Relaxed structures from a DFT study of these cases:
- the reaction Zn(dmae)* + Hdmae(g) → Zn(dmae)2* + H* (on O) (dmae = 2-dimethylaminoethoxide) at a top Zn atom (originally bonded to 3 O) on bare wurtzite ZnO(10-10)
- the reaction Zn(dmae)2* + 2 H* (on O) → Zn vacancy holding 2 H + Zn(dmae)2(g) (dmae = 2-dimethylaminoethoxide) at a top Zn atom (originally bonded to 3 O) on bare wurtzite ZnO(10-10)
- the reaction Zn* + 2 Hdmae(g) → Zn vacancy holding 2 H + Zn(dmae)2(g) (dmae = 2-dimethylaminoethoxide) at a top Zn atom (originally bonded to 3 O) on bare wurtzite ZnO(10-10)
- the etch reaction ZnO(s) + 2 Hdmae(g) → Zn(dmae)2(g) + H2O(g) (dmae = 2-dimethylaminoethoxide) of bulk ZnO (P63mc)
- a top Zn atom (originally bonded to 3 O) carrying 1 dmae (the surface has 1 H on its O atoms; dmae = 2-dimethylaminoethoxide) on bare wurtzite ZnO(10-10)
- a top Zn atom (originally bonded to 3 O) carrying 2 dmae (the surface has 2 H on its O atoms; dmae = 2-dimethylaminoethoxide) on bare wurtzite ZnO(10-10)

They can include metastable forms and reference structures, such as a clean host or a free molecule. Learned potentials proposed many of the starting structures, and made any amorphous part.

A slab (C8H22N2O66Zn64), relaxed in r2SCAN+rVV10 with the first 64 atoms held:
162
Lattice="12.232 0 0 -5.4269 10.9622 0 0 0 30" pbc="T T F"
O 2.527 0.332 6
O 8.643 0.332 6
O 4.228 3.072 6
O 10.344 3.072 6
O -0.187 5.813 6
O 5.929 5.813 6
O 1.514 8.554 6
O 7.63 8.554 6
Zn 0.992 1.289 6.344
Zn 7.108 1.289 6.344
Zn 2.693 4.03 6.344
Zn 8.809 4.03 6.344
Zn -1.722 6.77 6.344
Zn 4.394 6.77 6.344
Zn -0.02 9.511 6.344
Zn 6.096 9.511 6.344
Zn 3.892 1.382 6.815
Zn 10.008 1.382 6.815
Zn -0.522 4.123 6.815
Zn 5.593 4.123 6.815
Zn 1.179 6.863 6.815
Zn 7.295 6.863 6.815
Zn -3.236 9.604 6.815
Zn 2.88 9.604 6.815
O 5.562 0.35 6.964
O 11.678 0.35 6.964
O 1.147 3.091 6.964
O 7.263 3.091 6.964
O 2.848 5.832 6.964
O 8.964 5.832 6.964
O -1.566 8.572 6.964
O 4.55 8.572 6.964
O 3.349 1.715 8.765
O 9.465 1.715 8.765
O -1.066 4.455 8.765
O 5.05 4.455 8.765
O 0.635 7.196 8.765
O 6.751 7.196 8.765
O -3.779 9.936 8.765
O 2.336 9.936 8.765
Zn 6.102 0.01 8.878
Zn 12.218 0.01 8.878
Zn 1.687 2.75 8.878
Zn 7.803 2.75 8.878
Zn 3.389 5.491 8.878
Zn 9.505 5.491 8.878
Zn -1.026 8.231 8.878
Zn 5.09 8.231 8.878
Zn 3.021 0.02 9.675
Zn 9.136 0.02 9.675
Zn 4.722 2.76 9.675
Zn 10.838 2.76 9.675
Zn 0.307 5.501 9.675
Zn 6.423 5.501 9.675
Zn 2.008 8.242 9.675
Zn 8.124 8.242 9.675
O 0.285 1.722 9.758
O 6.401 1.722 9.758
O 1.986 4.463 9.758
O 8.102 4.463 9.758
O -2.428 7.203 9.758
O 3.688 7.203 9.758
O -0.727 9.944 9.758
O 5.389 9.944 9.758
O 7.615 8.603 11.533
O 2.504 0.326 11.559
O 8.591 0.368 11.552
Zn 0.835 1.356 11.633
Zn 6.897 1.393 11.638
O 4.219 3.053 11.604
O 10.304 3.088 11.562
Zn 2.546 4.099 11.634
Zn 8.622 4.117 11.616
O -0.212 5.818 11.563
O 5.902 5.834 11.559
Zn -1.878 6.879 11.607
Zn 4.23 6.883 11.642
O 1.471 8.574 11.558
Zn -0.204 9.637 11.637
Zn 5.935 9.613 11.644
Zn 10.01 1.363 12.426
Zn -0.499 4.093 12.412
Zn 1.2 6.854 12.422
Zn 7.297 6.91 12.442
Zn 2.856 9.624 12.441
Zn 3.858 1.323 12.545
Zn 5.581 4.157 12.495
O 2.857 5.809 12.545
O 8.962 5.83 12.496
O -1.572 8.558 12.522
O 4.523 8.594 12.54
O 5.571 0.341 12.589
O 11.671 0.353 12.571
O 1.152 3.064 12.552
O 7.248 3.097 12.55
Zn -3.26 9.609 12.557
O 9.441 1.719 14.349
O -1.089 4.457 14.342
Zn 9.479 5.493 14.323
O 0.605 7.197 14.333
O 6.805 7.261 14.267
O 3.357 1.589 14.44
Zn 7.725 2.673 14.42
O 5.115 4.475 14.438
Zn -1.022 8.36 14.392
O -3.744 9.885 14.396
O 2.315 9.975 14.359
Zn 1.735 2.662 14.47
Zn 3.399 5.476 14.489
Zn 5.114 8.231 14.469
Zn -5.363 10.932 14.5
Zn 6.024 0.034 14.56
Zn -1.206 2.626 14.903
Zn 0.512 5.372 14.88
Zn 2.164 8.155 14.926
Zn 3.91 10.852 14.941
Zn 4.829 2.646 14.976
O 8.102 4.445 15.216
O -2.404 7.175 15.245
O 0.31 1.699 15.347
O 2.019 4.4 15.279
Zn 6.414 5.632 15.29
O 3.705 7.194 15.273
O 5.446 9.924 15.334
O 6.406 1.735 15.411
O -0.683 9.898 15.397
Zn 7.948 8.233 15.548
Zn -2.413 10.717 15.623
H 8.304 4.416 16.22
H -2.236 7.192 16.195
O 7.021 6.663 16.791
H 2.011 2.563 17.033
O -3.314 9.124 16.966
H 3.788 2.582 17.118
H 0.833 0.6 17.492
N 2.901 0.717 17.53
C 2.875 2.18 17.572
H 7.707 2.381 17.554
H 9.477 2.487 17.567
H 4.976 0.662 17.803
N 8.478 4.313 17.819
H -1.68 4.565 17.818
C 8.562 2.869 18.03
H 6.414 4.281 17.966
C 1.639 0.212 18.122
H -2.613 6.054 18.073
C 7.017 6.336 18.143
C -3.82 9.649 18.152
H -1.276 10.112 18.172
C 4.084 0.232 18.26
C 9.672 4.99 18.307
H 7.371 9.346 18.343
C 7.242 4.851 18.406
H 2.843 2.537 18.612
H 6.055 6.591 18.619
H 7.782 6.925 18.668
H -3.227 9.286 19.011
H 1.52 0.616 19.141
H 8.586 2.61 19.098
H 4.032 0.526 19.318
H 9.794 4.883 19.395
H 7.225 4.668 19.495

A slab (C8H22N2O66Zn64), relaxed in r2SCAN+rVV10 with the first 64 atoms held:
162
Lattice="12.232 0 0 -5.4269 10.9622 0 0 0 30" pbc="T T F"
O 2.527 0.332 6
O 8.643 0.332 6
O 4.228 3.072 6
O 10.344 3.072 6
O -0.187 5.813 6
O 5.929 5.813 6
O 1.514 8.554 6
O 7.63 8.554 6
Zn 0.992 1.289 6.344
Zn 7.108 1.289 6.344
Zn 2.693 4.03 6.344
Zn 8.809 4.03 6.344
Zn -1.722 6.77 6.344
Zn 4.394 6.77 6.344
Zn -0.02 9.511 6.344
Zn 6.096 9.511 6.344
Zn 3.892 1.382 6.815
Zn 10.008 1.382 6.815
Zn -0.522 4.123 6.815
Zn 5.593 4.123 6.815
Zn 1.179 6.863 6.815
Zn 7.295 6.863 6.815
Zn -3.236 9.604 6.815
Zn 2.88 9.604 6.815
O 5.562 0.35 6.964
O 11.678 0.35 6.964
O 1.147 3.091 6.964
O 7.263 3.091 6.964
O 2.848 5.832 6.964
O 8.964 5.832 6.964
O -1.566 8.572 6.964
O 4.55 8.572 6.964
O 3.349 1.715 8.765
O 9.465 1.715 8.765
O -1.066 4.455 8.765
O 5.05 4.455 8.765
O 0.635 7.196 8.765
O 6.751 7.196 8.765
O -3.779 9.936 8.765
O 2.336 9.936 8.765
Zn 6.102 0.01 8.878
Zn 12.218 0.01 8.878
Zn 1.687 2.75 8.878
Zn 7.803 2.75 8.878
Zn 3.389 5.491 8.878
Zn 9.505 5.491 8.878
Zn -1.026 8.231 8.878
Zn 5.09 8.231 8.878
Zn 3.021 0.02 9.675
Zn 9.136 0.02 9.675
Zn 4.722 2.76 9.675
Zn 10.838 2.76 9.675
Zn 0.307 5.501 9.675
Zn 6.423 5.501 9.675
Zn 2.008 8.242 9.675
Zn 8.124 8.242 9.675
O 0.285 1.722 9.758
O 6.401 1.722 9.758
O 1.986 4.463 9.758
O 8.102 4.463 9.758
O -2.428 7.203 9.758
O 3.688 7.203 9.758
O -0.727 9.944 9.758
O 5.389 9.944 9.758
O 7.615 8.603 11.534
O 2.504 0.326 11.558
O 8.59 0.368 11.552
Zn 0.836 1.356 11.633
Zn 6.897 1.393 11.638
O 4.22 3.054 11.605
O 10.304 3.088 11.562
Zn 2.547 4.099 11.634
Zn 8.622 4.118 11.616
O -0.213 5.818 11.562
O 5.903 5.835 11.56
Zn -1.878 6.879 11.607
Zn 4.23 6.884 11.642
O 1.471 8.574 11.558
Zn -0.204 9.636 11.637
Zn 5.935 9.613 11.644
Zn 10.01 1.363 12.425
Zn -0.499 4.094 12.411
Zn 1.199 6.855 12.422
Zn 7.297 6.912 12.445
Zn 2.857 9.623 12.441
Zn 3.858 1.324 12.544
O 7.247 3.098 12.549
Zn 5.581 4.159 12.497
O 2.857 5.809 12.545
O 8.962 5.831 12.497
O -1.572 8.557 12.523
O 4.523 8.594 12.54
O 5.571 0.34 12.588
O 11.672 0.353 12.57
O 1.152 3.065 12.552
Zn -3.259 9.609 12.556
O 9.441 1.719 14.348
O -1.089 4.457 14.342
Zn 9.479 5.494 14.324
O 0.604 7.197 14.333
O 6.806 7.262 14.271
O 3.357 1.591 14.438
Zn 7.725 2.672 14.417
O 5.118 4.478 14.441
Zn -1.024 8.36 14.394
O -3.742 9.886 14.395
O 2.315 9.976 14.358
Zn 1.735 2.663 14.469
Zn 3.4 5.477 14.489
Zn 5.115 8.233 14.47
Zn -5.361 10.932 14.501
Zn 6.023 0.033 14.558
Zn -1.206 2.625 14.899
Zn 0.512 5.372 14.878
Zn 2.163 8.155 14.924
Zn 3.909 10.852 14.942
Zn 4.828 2.648 14.975
O 8.104 4.442 15.216
O -2.404 7.174 15.25
O 0.31 1.7 15.346
O 2.021 4.401 15.276
Zn 6.418 5.632 15.296
O 3.705 7.196 15.271
O 5.446 9.926 15.335
O 6.405 1.734 15.407
O -0.683 9.898 15.399
Zn 7.951 8.236 15.551
Zn -2.412 10.72 15.624
H 8.306 4.406 16.219
H -2.234 7.182 16.2
O 7.039 6.658 16.796
H 2.042 2.584 17.025
O -3.32 9.14 16.967
H 3.818 2.582 17.124
H 0.839 0.628 17.479
N 2.907 0.727 17.529
H 7.674 2.369 17.54
C 2.898 2.191 17.571
H 9.445 2.444 17.552
H 4.981 0.655 17.811
N 8.478 4.286 17.817
H -1.676 4.503 17.81
C 8.537 2.839 18.018
H 6.414 4.285 17.971
C 1.638 0.234 18.115
H -2.582 6.004 18.094
C 7.045 6.331 18.148
C -3.832 9.671 18.148
H -1.285 10.112 18.175
C 4.083 0.231 18.265
C 9.685 4.936 18.31
H 7.356 9.375 18.332
C 7.253 4.842 18.409
H 2.862 2.548 18.61
H 6.091 6.597 18.633
H 7.823 6.911 18.666
H -3.246 9.31 19.012
H 1.517 0.64 19.132
H 8.557 2.573 19.085
H 4.029 0.525 19.322
H 9.811 4.806 19.396
H 7.236 4.658 19.497

A slab (C8H22N2O66Zn64), relaxed in r2SCAN+rVV10 with the first 64 atoms held:
162
Lattice="12.232 0 0 -5.4269 10.9622 0 0 0 30" pbc="T T F"
O 2.527 0.332 6
O 8.643 0.332 6
O 4.228 3.072 6
O 10.344 3.072 6
O -0.187 5.813 6
O 5.929 5.813 6
O 1.514 8.554 6
O 7.63 8.554 6
Zn 0.992 1.289 6.344
Zn 7.108 1.289 6.344
Zn 2.693 4.03 6.344
Zn 8.809 4.03 6.344
Zn -1.722 6.77 6.344
Zn 4.394 6.77 6.344
Zn -0.02 9.511 6.344
Zn 6.096 9.511 6.344
Zn 3.892 1.382 6.815
Zn 10.008 1.382 6.815
Zn -0.522 4.123 6.815
Zn 5.593 4.123 6.815
Zn 1.179 6.863 6.815
Zn 7.295 6.863 6.815
Zn -3.236 9.604 6.815
Zn 2.88 9.604 6.815
O 5.562 0.35 6.964
O 11.678 0.35 6.964
O 1.147 3.091 6.964
O 7.263 3.091 6.964
O 2.848 5.832 6.964
O 8.964 5.832 6.964
O -1.566 8.572 6.964
O 4.55 8.572 6.964
O 3.349 1.715 8.765
O 9.465 1.715 8.765
O -1.066 4.455 8.765
O 5.05 4.455 8.765
O 0.635 7.196 8.765
O 6.751 7.196 8.765
O -3.779 9.936 8.765
O 2.336 9.936 8.765
Zn 6.102 0.01 8.878
Zn 12.218 0.01 8.878
Zn 1.687 2.75 8.878
Zn 7.803 2.75 8.878
Zn 3.389 5.491 8.878
Zn 9.505 5.491 8.878
Zn -1.026 8.231 8.878
Zn 5.09 8.231 8.878
Zn 3.021 0.02 9.675
Zn 9.136 0.02 9.675
Zn 4.722 2.76 9.675
Zn 10.838 2.76 9.675
Zn 0.307 5.501 9.675
Zn 6.423 5.501 9.675
Zn 2.008 8.242 9.675
Zn 8.124 8.242 9.675
O 0.285 1.722 9.758
O 6.401 1.722 9.758
O 1.986 4.463 9.758
O 8.102 4.463 9.758
O -2.428 7.203 9.758
O 3.688 7.203 9.758
O -0.727 9.944 9.758
O 5.389 9.944 9.758
O 8.575 0.356 11.548
O 2.491 0.337 11.564
Zn 0.813 1.37 11.632
Zn 6.903 1.422 11.642
O 4.243 3.068 11.619
O 10.306 3.088 11.556
Zn 2.571 4.114 11.631
Zn 8.613 4.119 11.632
O -0.206 5.838 11.56
O 5.917 5.826 11.552
Zn -1.895 6.866 11.609
Zn 4.257 6.868 11.635
O 1.477 8.576 11.561
O 7.607 8.563 11.55
Zn -0.191 9.63 11.613
Zn 5.934 9.585 11.636
Zn 9.973 1.38 12.432
Zn -0.507 4.108 12.405
Zn 1.217 6.849 12.412
Zn 2.898 9.602 12.419
O 11.64 0.346 12.528
Zn 3.839 1.354 12.532
O 1.161 3.081 12.526
O 8.986 5.82 12.515
Zn 7.297 6.865 12.515
O -1.588 8.585 12.497
Zn -3.291 9.614 12.528
O 5.542 0.343 12.56
O 7.269 3.081 12.585
Zn 5.627 4.178 12.555
O 2.87 5.823 12.554
O 4.542 8.565 12.566
O 9.403 1.708 14.347
O -1.069 4.482 14.315
O 0.621 7.229 14.343
O 6.838 7.165 14.342
Zn -1.058 8.257 14.309
O 2.329 9.947 14.344
Zn 6.16 0.117 14.418
Zn 1.7 2.71 14.446
Zn 9.392 5.406 14.39
O -3.775 9.927 14.383
Zn 6.787 10.94 14.441
O 3.343 1.607 14.467
O 5.182 4.503 14.462
Zn 3.494 5.475 14.476
Zn 5.19 8.158 14.491
Zn 7.736 2.821 14.555
Zn -1.277 2.67 14.894
Zn 4.84 2.701 14.934
Zn 0.521 5.381 14.861
Zn 2.231 8.121 14.888
Zn 3.921 10.853 14.935
O 0.264 1.708 15.242
O 2.051 4.434 15.246
O -2.383 7.152 15.214
O -0.684 9.954 15.25
O 3.738 7.184 15.33
O 5.435 9.89 15.328
O 6.379 1.723 15.382
O 8.175 4.436 15.421
Zn 8.063 8.346 15.519
Zn -2.581 10.945 15.595
Zn 6.677 5.632 15.673
H -2.248 7.18 16.171
H -0.606 9.701 16.178
H 4.125 4.113 16.834
O -2.729 9.268 16.825
O 7.315 7.241 16.928
H 2.407 2.973 17.063
H 0.896 2.125 17.338
H 6.31 3.021 17.287
H 3.888 5.783 17.31
H 5.337 7.718 17.364
H 4.513 1.774 17.53
N 2.592 0.927 17.575
C 4.38 4.852 17.594
N 5.828 5.046 17.638
C 1.92 2.228 17.69
C 6.288 7.442 17.851
H -4.627 10.897 17.898
H 4.475 0.09 18.048
C 6.504 3.802 18.025
H 7.579 3.972 18.035
C 3.953 1.044 18.113
C -3.015 9.503 18.167
C -3.62 10.887 18.327
H 3.998 4.5 18.564
C 6.144 6.132 18.599
H 6.52 8.242 18.573
H -3.718 8.761 18.565
H 1.937 2.57 18.735
H -2.103 9.423 18.785
H 6.168 3.466 19.018
H 7.11 5.907 19.055
H 3.936 1.366 19.163
H 1.741 0.218 19.386
H 5.383 6.169 19.39

A slab (C8H22N2O66Zn64), relaxed in r2SCAN+rVV10 with the first 64 atoms held:
162
Lattice="12.232 0 0 -5.4269 10.9622 0 0 0 30" pbc="T T F"
O 2.527 0.332 6
O 8.643 0.332 6
O 4.228 3.072 6
O 10.344 3.072 6
O -0.187 5.813 6
O 5.929 5.813 6
O 1.514 8.554 6
O 7.63 8.554 6
Zn 0.992 1.289 6.344
Zn 7.108 1.289 6.344
Zn 2.693 4.03 6.344
Zn 8.809 4.03 6.344
Zn -1.722 6.77 6.344
Zn 4.394 6.77 6.344
Zn -0.02 9.511 6.344
Zn 6.096 9.511 6.344
Zn 3.892 1.382 6.815
Zn 10.008 1.382 6.815
Zn -0.522 4.123 6.815
Zn 5.593 4.123 6.815
Zn 1.179 6.863 6.815
Zn 7.295 6.863 6.815
Zn -3.236 9.604 6.815
Zn 2.88 9.604 6.815
O 5.562 0.35 6.964
O 11.678 0.35 6.964
O 1.147 3.091 6.964
O 7.263 3.091 6.964
O 2.848 5.832 6.964
O 8.964 5.832 6.964
O -1.566 8.572 6.964
O 4.55 8.572 6.964
O 3.349 1.715 8.765
O 9.465 1.715 8.765
O -1.066 4.455 8.765
O 5.05 4.455 8.765
O 0.635 7.196 8.765
O 6.751 7.196 8.765
O -3.779 9.936 8.765
O 2.336 9.936 8.765
Zn 6.102 0.01 8.878
Zn 12.218 0.01 8.878
Zn 1.687 2.75 8.878
Zn 7.803 2.75 8.878
Zn 3.389 5.491 8.878
Zn 9.505 5.491 8.878
Zn -1.026 8.231 8.878
Zn 5.09 8.231 8.878
Zn 3.021 0.02 9.675
Zn 9.136 0.02 9.675
Zn 4.722 2.76 9.675
Zn 10.838 2.76 9.675
Zn 0.307 5.501 9.675
Zn 6.423 5.501 9.675
Zn 2.008 8.242 9.675
Zn 8.124 8.242 9.675
O 0.285 1.722 9.758
O 6.401 1.722 9.758
O 1.986 4.463 9.758
O 8.102 4.463 9.758
O -2.428 7.203 9.758
O 3.688 7.203 9.758
O -0.727 9.944 9.758
O 5.389 9.944 9.758
O 2.513 0.338 11.549
O 8.58 0.347 11.527
O 10.319 3.126 11.533
Zn 0.849 1.391 11.612
O 4.182 3.064 11.57
Zn 2.512 4.131 11.64
Zn 8.631 4.117 11.632
O -0.217 5.786 11.586
O 5.896 5.866 11.562
Zn -1.873 6.839 11.613
Zn 4.2 6.891 11.637
O 1.509 8.573 11.602
O 7.616 8.571 11.556
Zn -0.175 9.612 11.636
Zn 5.93 9.586 11.615
Zn 6.921 1.407 11.653
Zn 10.025 1.376 12.362
Zn 5.551 4.152 12.422
O 11.687 0.331 12.482
Zn 3.882 1.345 12.5
O 1.139 3.079 12.529
O 7.217 3.129 12.542
Zn 1.163 6.84 12.47
Zn 7.304 6.886 12.465
O -1.562 8.529 12.548
Zn -3.215 9.602 12.463
Zn 2.869 9.676 12.531
O 5.574 0.329 12.586
Zn -0.542 4.084 12.556
O 2.846 5.83 12.553
O 8.967 5.834 12.568
O 4.528 8.595 12.553
O 9.426 1.728 14.136
Zn 0.053 0.094 14.341
O -3.729 9.959 14.314
O 3.325 1.687 14.378
Zn 1.637 2.761 14.449
O 5.036 4.489 14.353
Zn 9.487 5.376 14.404
O 0.597 7.195 14.376
O 6.768 7.218 14.363
Zn 5.037 8.178 14.421
Zn -1.02 8.317 14.422
Zn 6.069 0.021 14.545
Zn 7.804 2.749 14.456
O -1.098 4.358 14.462
Zn 3.33 5.498 14.503
O 2.409 10.025 14.484
Zn 4.864 2.666 14.916
Zn 2.139 8.189 14.935
Zn 6.59 5.409 14.96
Zn 0.374 5.408 15.211
O 5.404 9.957 15.249
O 0.284 1.711 15.294
O 6.416 1.741 15.343
Zn 10.803 2.539 15.303
O 1.991 4.427 15.309
O 3.671 7.209 15.323
Zn 8.076 8.337 15.283
Zn 9.208 0.19 15.352
O 8.123 4.451 15.372
O -2.453 7.167 15.439
O -0.738 9.926 15.36
Zn -2.375 10.941 15.351
H 5.926 9.705 16.068
O 9.769 1.485 16.759
C -2.371 6.91 16.858
O 7.227 9.016 16.855
H 2.194 2.399 16.952
H 8.996 1.963 17.081
H -2.856 5.948 17.059
H -0.472 7.87 17.067
H 3.925 2.047 17.212
N -0.097 5.817 17.217
H 0.584 0.694 17.278
H -1.611 4.342 17.329
N 2.646 0.38 17.389
H 1.64 6.998 17.427
H -2.963 7.665 17.385
C 2.906 1.825 17.543
C -0.979 6.977 17.452
H 0.039 3.759 17.594
H 1.888 5.263 17.613
C -0.652 4.581 17.79
C 1.211 6.085 17.844
H -0.778 10.882 17.817
C 1.271 0.13 17.917
H -1.894 9.545 18.05
C -4.628 9.645 18.037
C -1.771 10.617 18.179
H -1.095 7.108 18.541
H 2.823 2.114 18.6
H -3.882 9.055 18.598
H 6.728 9.701 18.703
H 1.238 0.561 18.932
H -0.798 4.682 18.874
H 1.1 6.206 18.929
H -1.867 10.869 19.243

A slab (C8H22N2O66Zn64), relaxed in r2SCAN+rVV10 with the first 64 atoms held:
162
Lattice="12.232 0 0 -5.4269 10.9622 0 0 0 30" pbc="T T F"
O 2.527 0.332 6
O 8.643 0.332 6
O 4.228 3.072 6
O 10.344 3.072 6
O -0.187 5.813 6
O 5.929 5.813 6
O 1.514 8.554 6
O 7.63 8.554 6
Zn 0.992 1.289 6.344
Zn 7.108 1.289 6.344
Zn 2.693 4.03 6.344
Zn 8.809 4.03 6.344
Zn -1.722 6.77 6.344
Zn 4.394 6.77 6.344
Zn -0.02 9.511 6.344
Zn 6.096 9.511 6.344
Zn 3.892 1.382 6.815
Zn 10.008 1.382 6.815
Zn -0.522 4.123 6.815
Zn 5.593 4.123 6.815
Zn 1.179 6.863 6.815
Zn 7.295 6.863 6.815
Zn -3.236 9.604 6.815
Zn 2.88 9.604 6.815
O 5.562 0.35 6.964
O 11.678 0.35 6.964
O 1.147 3.091 6.964
O 7.263 3.091 6.964
O 2.848 5.832 6.964
O 8.964 5.832 6.964
O -1.566 8.572 6.964
O 4.55 8.572 6.964
O 3.349 1.715 8.765
O 9.465 1.715 8.765
O -1.066 4.455 8.765
O 5.05 4.455 8.765
O 0.635 7.196 8.765
O 6.751 7.196 8.765
O -3.779 9.936 8.765
O 2.336 9.936 8.765
Zn 6.102 0.01 8.878
Zn 12.218 0.01 8.878
Zn 1.687 2.75 8.878
Zn 7.803 2.75 8.878
Zn 3.389 5.491 8.878
Zn 9.505 5.491 8.878
Zn -1.026 8.231 8.878
Zn 5.09 8.231 8.878
Zn 3.021 0.02 9.675
Zn 9.136 0.02 9.675
Zn 4.722 2.76 9.675
Zn 10.838 2.76 9.675
Zn 0.307 5.501 9.675
Zn 6.423 5.501 9.675
Zn 2.008 8.242 9.675
Zn 8.124 8.242 9.675
O 0.285 1.722 9.758
O 6.401 1.722 9.758
O 1.986 4.463 9.758
O 8.102 4.463 9.758
O -2.428 7.203 9.758
O 3.688 7.203 9.758
O -0.727 9.944 9.758
O 5.389 9.944 9.758
O -0.215 5.822 11.549
O 2.497 0.334 11.553
O 8.59 0.368 11.551
Zn 0.829 1.376 11.623
O 4.225 3.074 11.597
O 10.316 3.112 11.558
Zn 2.545 4.111 11.634
Zn 8.627 4.135 11.634
O 5.906 5.831 11.561
Zn -1.88 6.865 11.612
Zn 4.232 6.868 11.628
O 1.47 8.558 11.559
O 7.59 8.555 11.557
Zn -0.195 9.622 11.637
Zn 5.927 9.608 11.633
Zn 6.902 1.412 11.658
Zn 9.989 1.4 12.422
Zn -0.491 4.122 12.447
Zn 1.18 6.834 12.447
Zn 2.86 9.616 12.416
O 11.657 0.363 12.53
Zn 3.867 1.351 12.498
O 1.156 3.065 12.544
Zn 5.607 4.155 12.513
O 2.855 5.82 12.534
O 8.974 5.848 12.541
Zn 7.281 6.864 12.503
O -1.568 8.547 12.545
O 4.525 8.578 12.529
Zn -3.242 9.587 12.462
O 5.55 0.339 12.573
O 7.268 3.1 12.572
O 9.449 1.749 14.342
O -1.047 4.463 14.34
O 0.59 7.197 14.328
O -3.745 9.89 14.314
O 2.284 9.979 14.326
O 3.343 1.648 14.407
O 5.114 4.497 14.428
Zn 9.472 5.437 14.387
O 6.756 7.144 14.377
Zn 5.092 8.209 14.441
Zn -1.025 8.328 14.418
Zn -5.413 10.933 14.418
Zn 6.017 0.044 14.542
Zn 1.703 2.738 14.465
Zn 7.771 2.815 14.527
Zn 3.402 5.489 14.457
Zn -1.211 2.651 14.921
Zn 4.85 2.679 14.947
Zn 2.139 8.164 14.872
Zn 3.858 10.891 14.895
Zn 0.45 5.43 15.169
O 5.395 9.936 15.23
O 0.315 1.675 15.339
O 6.408 1.742 15.344
O 2.047 4.422 15.269
O 3.669 7.218 15.275
Zn 8.024 8.283 15.285
O 8.182 4.482 15.372
Zn 6.547 5.484 15.404
O -2.38 7.171 15.422
O -0.738 9.919 15.395
Zn -2.365 10.886 15.36
H 1.157 0.811 16.565
C -2.235 6.975 16.845
O 1.834 0.196 16.958
H -0.281 7.831 17.005
H 5.591 8.185 17.029
H 4.236 4.738 17.118
H -2.765 6.051 17.105
O 7.603 8.714 17.09
H -4.073 10.29 17.127
H -1.617 4.365 17.158
N -0.023 5.756 17.17
H 4.206 6.49 17.266
C -0.832 6.97 17.399
H -2.757 7.788 17.356
H 6.262 3.51 17.487
H -0.013 3.694 17.525
N 6.118 5.623 17.474
H 1.778 6.808 17.46
H 1.895 5.055 17.631
C -0.678 4.544 17.686
C 4.656 5.584 17.667
C 6.46 8.18 17.705
H 7.762 4.357 17.839
C 1.273 5.921 17.849
C 6.688 4.368 18.012
H 7.754 6.598 18.349
C 6.68 6.761 18.26
H -0.928 7.119 18.487
H 6.187 8.825 18.551
H 4.423 5.466 18.735
H -0.889 4.639 18.76
H 1.128 6.036 18.931
H 6.468 4.285 19.084
H 6.255 6.679 19.272
